Relaxed structures: Sr3Si5

In Sr3Si5, one Si atom in 15 (8-fold site) was replaced by Ge, As or Sn. All runs used one cell of 24 atoms, in which the atoms and the lattice relaxed.

Sr3Si5 (P31m), relaxed in HSE06:
{"group": "P31m", "cell": {"a": 7.173, "c": 4.545}, "sites": [["Si", "2b", "1/3", "2/3", 0.5005], ["Si", "3c", 0, 0.3394, 0.4996], ["Sr", "3c", 0, 0.6713, 0.0001]]}

Ge substituting for Si (8-fold site) in Sr3Si5 (P31m), 1 in 15, relaxed in r2SCAN:
24
Lattice="7.1905 0 4.5477 -3.5955 6.2455 4.5482 -3.5955 -6.2455 4.5482" pbc="T T T"
Sr -1.185 -2.045 4.545
Sr 2.367 0 4.538
Sr -1.185 2.045 4.545
Si -2.372 -4.109 6.822
Si -0.004 -4.132 6.816
Si -3.601 -2.078 6.825
Si 1.221 -2.108 6.822
Si 3.592 -2.078 6.817
Si -2.451 0 6.825
Si 4.743 0 6.824
Si -3.601 2.078 6.825
Si 1.221 2.108 6.822
Si 3.592 2.078 6.817
Si -2.372 4.109 6.822
Si -0.004 4.132 6.816
Sr 2.412 -4.183 9.102
Sr -1.183 -2.056 9.092
Sr -4.833 0 9.103
Sr 2.356 0 9.098
Sr -1.183 2.056 9.092
Sr 2.412 4.183 9.102
Si 1.216 -2.128 11.376
Ge -2.379 0 11.372
Si 1.216 2.128 11.376

Ge substituting for Si (8-fold site) in Sr3Si5 (P31m), 1 in 15, relaxed in PBEsol:
24
Lattice="7.1179 0 4.4675 -3.5591 6.185 4.4677 -3.5591 -6.185 4.4677" pbc="T T T"
Sr -1.177 -2.03 4.465
Sr 2.348 0 4.458
Sr -1.177 2.03 4.465
Si -2.368 -4.105 6.7
Si -0.002 -4.095 6.696
Si -3.565 -2.057 6.707
Si 1.187 -2.051 6.698
Si 3.555 -2.058 6.7
Si -2.384 0 6.704
Si 4.736 0 6.701
Si -3.565 2.057 6.707
Si 1.187 2.051 6.698
Si 3.555 2.058 6.7
Si -2.368 4.105 6.7
Si -0.002 4.095 6.696
Sr 2.384 -4.134 8.944
Sr -1.174 -2.045 8.929
Sr -4.78 0 8.942
Sr 2.337 0 8.939
Sr -1.174 2.045 8.929
Sr 2.384 4.134 8.944
Si 1.182 -2.072 11.174
Ge -2.306 0 11.169
Si 1.182 2.072 11.174

Ge substituting for Si (8-fold site) in Sr3Si5 (P31m), 1 in 15, relaxed in HSE06:
24
Lattice="7.1707 0 4.548 -3.5856 6.2308 4.5484 -3.5856 -6.2308 4.5484" pbc="T T T"
Sr -1.184 -2.043 4.545
Sr 2.363 0 4.538
Sr -1.184 2.043 4.545
Si -2.368 -4.103 6.823
Si -0.003 -4.121 6.815
Si -3.592 -2.073 6.826
Si 1.215 -2.096 6.82
Si 3.582 -2.072 6.821
Si -2.439 0 6.826
Si 4.738 0 6.823
Si -3.592 2.073 6.826
Si 1.215 2.096 6.82
Si 3.582 2.072 6.821
Si -2.368 4.103 6.823
Si -0.003 4.121 6.815
Sr 2.404 -4.167 9.105
Sr -1.181 -2.057 9.09
Sr -4.82 0 9.103
Sr 2.351 0 9.1
Sr -1.181 2.057 9.09
Sr 2.404 4.167 9.105
Si 1.208 -2.118 11.376
Ge -2.361 0 11.372
Si 1.208 2.118 11.376

As substituting for Si (8-fold site) in Sr3Si5 (P31m), 1 in 15, relaxed in r2SCAN:
24
Lattice="7.1698 0 4.5477 -3.585 6.2295 4.5479 -3.585 -6.2295 4.5479" pbc="T T T"
Sr -1.186 -2.044 4.543
Sr 2.394 0 4.508
Sr -1.186 2.044 4.543
Si -2.38 -4.112 6.822
Si -0.017 -4.044 6.82
Si -3.587 -2.069 6.843
Si 3.594 -2.062 6.8
Si 1.227 -2.044 6.819
Si -2.413 0 6.838
Si 4.768 0 6.813
Si 1.227 2.044 6.819
Si -3.587 2.069 6.843
Si 3.594 2.062 6.8
Si -0.017 4.044 6.82
Si -2.38 4.112 6.822
Sr 2.395 -4.159 9.083
Sr -1.191 -2.059 9.112
Sr -4.807 0 9.119
Sr 2.382 0 9.111
Sr -1.191 2.059 9.112
Sr 2.395 4.159 9.083
Si 1.207 -2.11 11.373
As -2.453 0 11.368
Si 1.207 2.11 11.373

As substituting for Si (8-fold site) in Sr3Si5 (P31m), 1 in 15, relaxed in PBEsol:
24
Lattice="7.0976 0 4.4651 -3.5492 6.1621 4.4658 -3.5492 -6.1621 4.4658" pbc="T T T"
Sr 2.377 0 4.428
Sr -1.179 -2.026 4.462
Sr -1.179 2.026 4.462
Si -2.381 -4.112 6.697
Si -0.02 -4.008 6.695
Si -3.548 -2.048 6.72
Si 1.187 -1.985 6.696
Si 3.555 -2.041 6.678
Si -2.341 0 6.711
Si 4.761 0 6.69
Si -3.548 2.048 6.72
Si 1.187 1.985 6.696
Si 3.555 2.041 6.678
Si -0.02 4.008 6.695
Si -2.381 4.112 6.697
Sr 2.366 -4.112 8.919
Sr -1.182 -2.04 8.948
Sr 2.368 0 8.949
Sr -1.182 2.04 8.948
Sr 2.366 4.112 8.919
Sr -4.748 0 8.95
Si 1.177 -2.053 11.167
As -2.379 0 11.162
Si 1.177 2.053 11.167

As substituting for Si (8-fold site) in Sr3Si5 (P31m), 1 in 15, relaxed in HSE06:
24
Lattice="7.1475 0 4.5508 -3.5738 6.2065 4.5508 -3.5738 -6.2065 4.5508" pbc="T T T"
Sr -1.185 -2.045 4.549
Sr 2.389 0 4.517
Sr -1.185 2.045 4.549
Si -2.382 -4.115 6.826
Si -0.017 -4.041 6.823
Si 3.583 -2.055 6.804
Si 1.219 -2.036 6.824
Si -2.395 0 6.841
Si 4.761 0 6.82
Si 1.219 2.036 6.824
Si 3.583 2.055 6.804
Si -0.017 4.041 6.823
Si -2.382 4.115 6.826
Si -3.573 -2.064 6.85
Si -3.573 2.064 6.85
Sr 2.386 -4.138 9.09
Sr -1.189 -2.062 9.114
Sr -4.79 0 9.118
Sr 2.379 0 9.117
Sr -1.189 2.062 9.114
Sr 2.386 4.138 9.09
Si 1.201 -2.094 11.38
As -2.434 0 11.375
Si 1.201 2.094 11.38

Sn substituting for Si (8-fold site) in Sr3Si5 (P31m), 1 in 15, relaxed in r2SCAN:
24
Lattice="7.1914 0 4.5767 -3.5953 6.3176 4.5761 -3.5953 -6.3176 4.5761" pbc="T T T"
Sr 2.374 0 4.549
Sr -1.195 -2.056 4.568
Sr -1.195 2.056 4.568
Si -0.006 -4.098 6.825
Si -0.006 4.098 6.825
Si -2.37 -4.12 6.856
Si -3.618 -2.089 6.887
Si 1.221 -2.081 6.851
Si 3.588 -2.086 6.87
Si -2.475 0 6.873
Si 4.741 0 6.87
Si -3.618 2.089 6.887
Si 1.221 2.081 6.851
Si 3.588 2.086 6.87
Si -2.37 4.12 6.856
Sr -1.177 -2.136 9.108
Sr -1.177 2.136 9.108
Sr 2.416 -4.159 9.205
Sr -4.867 0 9.167
Sr 2.324 0 9.17
Sr 2.416 4.159 9.205
Sn -2.192 0 11.444
Si 1.194 -2.167 11.465
Si 1.194 2.167 11.465

Sn substituting for Si (8-fold site) in Sr3Si5 (P31m), 1 in 15, relaxed in PBEsol:
24
Lattice="7.1032 0 4.5003 -3.5509 6.2535 4.4993 -3.5509 -6.2535 4.4993" pbc="T T T"
Sr -1.188 -2.04 4.491
Sr 2.357 0 4.461
Sr -1.188 2.04 4.491
Si -2.36 -4.112 6.741
Si 0.005 -4.071 6.704
Si 1.178 -2.023 6.727
Si 4.724 0 6.747
Si 1.178 2.023 6.727
Si -2.36 4.112 6.741
Si 0.005 4.071 6.704
Si -3.577 -2.064 6.78
Si 3.539 -2.066 6.758
Si -2.397 0 6.763
Si -3.577 2.064 6.78
Si 3.539 2.066 6.758
Sr -1.164 -2.131 8.946
Sr -1.164 2.131 8.946
Sr -4.8 0 9.023
Sr 2.298 0 9.018
Sr 2.377 -4.099 9.062
Sr 2.377 4.099 9.062
Si 1.144 -2.101 11.277
Sn -2.072 0 11.253
Si 1.144 2.101 11.277

Sn substituting for Si (8-fold site) in Sr3Si5 (P31m), 1 in 15, relaxed in HSE06:
24
Lattice="7.1703 0 4.5777 -3.5845 6.3005 4.5766 -3.5845 -6.3005 4.5766" pbc="T T T"
Sr 2.372 0 4.547
Sr -1.193 -2.053 4.569
Sr -1.193 2.053 4.569
Si -0.002 -4.089 6.821
Si -0.002 4.089 6.821
Si -2.365 -4.112 6.857
Si -3.608 -2.082 6.89
Si 1.214 -2.068 6.85
Si 3.577 -2.079 6.872
Si -2.462 0 6.875
Si 4.735 0 6.872
Si -3.608 2.082 6.89
Si 1.214 2.068 6.85
Si 3.577 2.079 6.872
Si -2.365 4.112 6.857
Sr -1.174 -2.137 9.105
Sr -1.174 2.137 9.105
Sr 2.407 -4.143 9.21
Sr -4.853 0 9.169
Sr 2.315 0 9.173
Sr 2.407 4.143 9.21
Sn -2.169 0 11.444
Si 1.185 -2.156 11.468
Si 1.185 2.156 11.468
